Relaxed structures from a DFT study of the aqueous equilibrium [Cu(H2O)4]⁺ + C3H10N2 ⇌ [Cu(C3H10N2)(H2O)]⁺ + 3 H2O; ligand, in any protonation state: 1,3-diaminopropane

They can include metastable forms and fragments. Learned potentials proposed many of the starting structures.

A dissolved species (3 C, 1 Cu, 12 H, 2 N and 1 O atoms, charge +1, singlet), relaxed in B3LYP-D4 in a continuum of water:
19
pbc="F F F"
Cu 1.099 -0.596 0.753
N 0.623 -0.873 -1.222
C -0.774 -0.481 -1.532
C -1.147 0.905 -1.002
C -1.366 1.022 0.507
N -0.106 0.978 1.288
H 0.785 -1.829 -1.546
H 1.263 -0.291 -1.771
H -0.939 -0.504 -2.624
H -1.44 -1.237 -1.087
H -2.092 1.194 -1.49
H -0.396 1.647 -1.331
H -2.003 0.192 0.852
H -1.909 1.959 0.719
H 0.425 1.837 1.115
H -0.326 0.996 2.287
O 2.388 -1.66 1.932
H 2.782 -1.175 2.675
H 3.133 -2.085 1.478

A dissolved species (3 C, 1 Cu, 14 H, 2 N and 2 O atoms, charge +1, singlet), relaxed in B3LYP-D4 in a continuum of water:
22
pbc="F F F"
Cu -0.215 1.138 0.636
N 1.598 0.165 0.395
C 1.424 -1.155 -0.256
C 0.631 -1.086 -1.562
C -0.878 -0.858 -1.441
N -1.233 0.529 -1.062
H 2.1 0.042 1.277
H 2.209 0.746 -0.185
H 2.408 -1.613 -0.46
H 0.903 -1.814 0.457
H 0.772 -2.05 -2.077
H 1.071 -0.32 -2.226
H -1.291 -1.532 -0.674
H -1.356 -1.127 -2.399
H -0.995 1.158 -1.834
H -2.248 0.601 -0.959
O -0.62 2.768 1.887
O -1.288 -0.464 2.169
H -1.271 3.397 1.536
H 0.155 3.309 2.107
H -0.745 -0.536 2.969
H -1.129 -1.298 1.7

A dissolved species (3 C, 1 Cu, 12 H, 2 N and 1 O atoms, charge +1, singlet), relaxed in B3LYP-D4 in a continuum of water:
19
pbc="F F F"
Cu -1.725 -0.497 1.261
N -0.184 0.865 -1.844
C 0.321 -0.446 -1.323
C 1.432 -0.277 -0.296
C 1.084 0.432 1.012
N 0.106 -0.318 1.846
H -0.636 1.429 -1.111
H 0.576 1.433 -2.243
H -0.552 -0.981 -0.92
H 0.689 -1.005 -2.193
H 1.81 -1.287 -0.069
H 2.268 0.27 -0.762
H 0.675 1.438 0.832
H 2.017 0.563 1.583
H 0.486 -1.252 2.037
H 0.057 0.136 2.763
O -3.455 -0.665 0.643
H -0.884 0.724 -2.585
H -4.085 -0.562 1.372

A dissolved species (3 C, 1 Cu, 12 H, 2 N and 1 O atoms, charge +1, singlet), relaxed in B3LYP-D4 in a continuum of water:
19
pbc="F F F"
Cu -2.217 -0.389 -0.076
N 0.783 1.794 0.488
C 0.788 0.876 -0.696
C 1.307 -0.514 -0.354
C 0.503 -1.347 0.643
N -0.844 -1.729 0.14
H 0.129 1.483 1.221
H 1.716 1.863 0.919
H -0.241 0.861 -1.084
H 1.43 1.346 -1.451
H 1.384 -1.066 -1.305
H 2.335 -0.425 0.035
H 0.371 -0.82 1.601
H 1.077 -2.262 0.857
H -1.24 -2.42 0.785
H -0.733 -2.234 -0.746
O -3.573 0.857 -0.194
H 0.499 2.745 0.218
H -3.474 1.381 -1.002

A dissolved species with 12 outer waters (3 C, 1 Cu, 36 H, 2 N and 13 O atoms, charge +1, singlet), relaxed in B3LYP-D4 in a continuum of water:
55
pbc="F F F"
Cu -0.704 1.152 -0.602
N -1.362 0.911 -2.508
C -2.836 0.765 -2.587
C -3.597 1.864 -1.843
C -3.592 1.779 -0.315
N -2.294 2.147 0.291
H -0.92 0.104 -2.952
H -1.076 1.722 -3.064
H -3.156 0.757 -3.643
H -3.096 -0.217 -2.162
H -4.648 1.808 -2.171
H -3.231 2.856 -2.164
H -3.824 0.747 -0.006
H -4.398 2.422 0.081
H -2.149 3.156 0.197
H -2.313 1.952 1.297
O 0.781 0.4 0.516
H 0.884 0.68 1.459
H 1.673 0.163 0.141
O 0.776 -1.609 4.055
H 1.047 -1.708 4.979
H 0.891 -0.653 3.838
O -1.969 1.065 3.142
H -2.452 1.279 3.954
H -2.018 0.076 3.058
O 1.956 1.862 -3.174
H 1.756 0.899 -3.117
H 1.251 2.291 -2.664
O 0.74 0.999 3.148
H 1.188 1.768 3.532
H -0.235 1.168 3.237
O 1.48 -3.362 1.984
H 1.335 -2.773 2.757
H 2.345 -3.081 1.601
O 4.231 1.906 -1.606
H 3.435 2.005 -2.186
H 4.199 2.662 -1.001
O -1.81 -1.648 2.908
H -1.002 -1.743 3.457
H -1.474 -1.826 1.999
O -0.533 -2.275 -2.221
H -0.502 -3.204 -2.493
H -0.514 -2.293 -1.229
O 3.046 -0.391 -0.641
H 3.582 0.404 -0.876
H 2.621 -0.66 -1.493
O 1.684 -0.905 -2.962
H 0.869 -1.426 -2.732
H 2.125 -1.401 -3.668
O -0.437 -2.095 0.499
H -0.028 -1.198 0.518
H 0.243 -2.657 0.952
O 3.851 -2.575 0.788
H 4.545 -2.316 1.413
H 3.64 -1.753 0.279

A dissolved species with 12 outer waters (3 C, 1 Cu, 38 H, 2 N and 14 O atoms, charge +1, singlet), relaxed in B3LYP-D4 in a continuum of water:
58
pbc="F F F"
Cu 1.415 -0.126 -0.742
N 3.085 -1.36 -0.599
C 2.954 -2.575 -1.435
C 2.569 -2.276 -2.886
C 1.116 -1.867 -3.137
N 0.804 -0.487 -2.703
H 3.285 -1.635 0.365
H 3.904 -0.83 -0.905
H 3.899 -3.148 -1.429
H 2.185 -3.216 -0.977
H 2.753 -3.195 -3.465
H 3.251 -1.512 -3.304
H 0.447 -2.549 -2.591
H 0.893 -1.992 -4.212
H 1.288 0.172 -3.317
H -0.195 -0.315 -2.848
O 1.255 1.716 0.259
O -0.296 -1.097 0.465
H 0.535 2.281 -0.112
H 2.069 2.278 0.323
H -0.213 -1.075 1.446
H -0.468 -2.039 0.217
O -2.377 -0.58 -2.956
H -2.446 -0.148 -2.066
H -3.126 -0.243 -3.47
O -3.746 1.137 1.737
H -3.204 1.934 1.957
H -4.667 1.439 1.716
O 2.646 3.399 3.394
H 2.389 4.29 3.678
H 1.798 2.898 3.312
O -0.195 -0.772 3.194
H 0.057 0.189 3.191
H 0.443 -1.218 3.771
O -0.793 -3.654 -0.341
H -1.354 -3.553 -1.152
H -1.35 -4.132 0.291
O -1.051 2.937 -0.468
H -1.241 3.474 -1.252
H -1.519 2.066 -0.598
O -2.262 -3.285 -2.618
H -3.169 -3.615 -2.536
H -2.354 -2.308 -2.755
O 0.423 1.84 2.859
H -0.415 2.348 2.759
H 0.734 1.731 1.925
O 3.418 3.268 0.754
H 4.275 2.818 0.702
H 3.23 3.36 1.722
O -1.928 3.164 2.124
H -1.646 3.283 1.185
H -2.171 4.045 2.446
O -2.22 0.52 -0.491
H -2.888 0.653 0.219
H -1.53 -0.081 -0.099
O -2.991 -1.067 3.326
H -3.291 -0.298 2.796
H -2.013 -0.99 3.331
